Relaxed surfaces of Zn2SiO4 (I-42d)

Miller indices refer to the conventional cell with roughly a = 7.1 Å, c = 6.6 Å. A slab's termination, or an adsorbate's site, needn't be the most stable one. Unless it was free, the lattice is the bulk crystal's, which may come from another functional.

A (110) slab with O added as an adsorbate (17 O, 4 Si and 8 Zn atoms), relaxed in r2SCAN with the first 18 atoms held:
29
Lattice="5.9131 0 0 -2.4068 5.4011 0 0 0 23.4442" pbc="T T F"
O 4.09 3.777 5.748
O 5.095 1.375 5.764
Zn 3.067 5.12 6.318
Si 4.655 2.61 6.655
Zn 1.644 2.017 7.561
O 0.085 3.047 7.569
O 3.488 2.227 7.809
O 2.285 4.993 8.223
O 1.29 0.261 8.338
Zn 0.463 4.598 8.705
Si 3.465 5.378 9.265
Zn 3.902 2.312 9.716
O -0.383 1.326 10.131
O 3.772 4.164 10.315
O 0.815 4.164 10.629
O 2.573 1.326 10.813
Zn 0.946 2.312 11.228
Si 0.509 5.378 11.679
Zn 3.361 4.614 12.203
O 4.216 0.296 12.639
O -0.693 4.906 12.671
O 0.565 2.041 13.104
O 3.004 3.142 13.457
Zn 4.573 1.944 13.741
Si 1.736 2.407 14.182
Zn -0.38 4.886 14.612
O 2.41 1.222 15.016
O -0.561 3.093 15.296
O 0.93 3.424 15.256

A (110) slab with O added as an adsorbate (17 O, 4 Si and 8 Zn atoms), relaxed in r2SCAN with the first 18 atoms held:
29
Lattice="5.9131 0 0 -2.4068 5.4011 0 0 0 23.4442" pbc="T T F"
O 4.09 3.777 5.748
O 5.095 1.375 5.764
Zn 3.067 5.12 6.318
Si 4.655 2.61 6.655
Zn 1.644 2.017 7.561
O 0.085 3.047 7.569
O 3.488 2.227 7.809
O 2.285 4.993 8.223
O 1.29 0.261 8.338
Zn 0.463 4.598 8.705
Si 3.465 5.378 9.265
Zn 3.902 2.312 9.716
O -0.383 1.326 10.131
O 3.772 4.164 10.315
O 0.815 4.164 10.629
O 2.573 1.326 10.813
Zn 0.946 2.312 11.228
Si 0.509 5.378 11.679
Zn 3.413 4.581 12.213
O 4.227 0.219 12.635
O -0.681 5.01 12.729
O 0.532 2.181 13.187
O 3.043 2.993 13.242
Zn 4.629 1.87 13.749
Si 1.76 2.662 14.189
Zn 0.204 5.002 14.49
O 2.303 1.357 15.112
O 1.228 3.724 15.228
O 3.761 1.543 15.447

A (110) slab with O added as an adsorbate (17 O, 4 Si and 8 Zn atoms), relaxed in r2SCAN with the first 18 atoms held:
29
Lattice="5.9131 0 0 -2.4068 5.4011 0 0 0 23.4442" pbc="T T F"
O 4.09 3.777 5.748
O 5.095 1.375 5.764
Zn 3.067 5.12 6.318
Si 4.655 2.61 6.655
Zn 1.644 2.017 7.561
O 0.085 3.047 7.569
O 3.488 2.227 7.809
O 2.285 4.993 8.223
O 1.29 0.261 8.338
Zn 0.463 4.598 8.705
Si 3.465 5.378 9.265
Zn 3.902 2.312 9.716
O -0.383 1.326 10.131
O 3.772 4.164 10.315
O 0.815 4.164 10.629
O 2.573 1.326 10.813
Zn 0.946 2.312 11.228
Si 0.509 5.378 11.679
Zn 3.536 4.475 12.301
O 4.384 0.27 12.488
O -0.58 4.986 12.784
O 0.659 2.181 13.079
O 3.035 3.267 13.76
O 4.276 0.593 13.922
Zn -1.07 2.495 14.12
Si 1.611 2.614 14.361
Zn 0.151 5.281 14.783
O 0.424 3.492 15.132
O 1.981 1.473 15.404

A (110) slab (16 O, 4 Si and 8 Zn atoms), relaxed in r2SCAN with the first 18 atoms held:
28
Lattice="5.9131 0 0 -2.4068 5.4011 0 0 0 23.4442" pbc="T T F"
O 4.09 3.777 5.748
O 5.095 1.375 5.764
Zn 3.067 5.12 6.318
Si 4.655 2.61 6.655
Zn 1.644 2.017 7.561
O 0.085 3.047 7.569
O 3.488 2.227 7.809
O 2.285 4.993 8.223
O 1.29 0.261 8.338
Zn 0.463 4.598 8.705
Si 3.465 5.378 9.265
Zn 3.902 2.312 9.716
O -0.383 1.326 10.131
O 3.772 4.164 10.315
O 0.815 4.164 10.629
O 2.573 1.326 10.813
Zn 0.946 2.312 11.228
Si 0.509 5.378 11.679
Zn 3.42 4.612 12.234
O 4.243 0.264 12.611
O -0.668 4.983 12.721
O 0.53 2.198 13.138
Zn 4.589 2.02 13.397
O 3.034 3.062 13.36
Si 1.706 2.592 14.281
Zn 0.133 5.094 14.615
O 2.221 1.369 15.15
O 1.105 3.723 15.212

A (110) slab with O added as an adsorbate (17 O, 4 Si and 8 Zn atoms), relaxed in HSE06+D4 with the first 18 atoms held:
29
Lattice="5.9131 0 0 -2.4068 5.4011 0 0 0 23.4442" pbc="T T F"
O 4.09 3.777 5.748
O 5.095 1.375 5.764
Zn 3.067 5.12 6.318
Si 4.655 2.61 6.655
Zn 1.644 2.017 7.561
O 0.085 3.047 7.569
O 3.488 2.227 7.809
O 2.285 4.993 8.223
O 1.29 0.261 8.338
Zn 0.463 4.598 8.705
Si 3.465 5.378 9.265
Zn 3.902 2.312 9.716
O -0.383 1.326 10.131
O 3.772 4.164 10.315
O 0.815 4.164 10.629
O 2.573 1.326 10.813
Zn 0.946 2.312 11.228
Si 0.509 5.378 11.679
Zn 3.358 4.621 12.191
O 4.212 0.294 12.634
O -0.694 4.911 12.664
O 0.56 2.039 13.1
O 2.998 3.141 13.423
Zn 4.562 1.943 13.738
Si 1.741 2.411 14.159
Zn -0.36 4.898 14.593
O 2.441 1.237 14.984
O 0.926 3.412 15.236
O -0.535 3.104 15.284
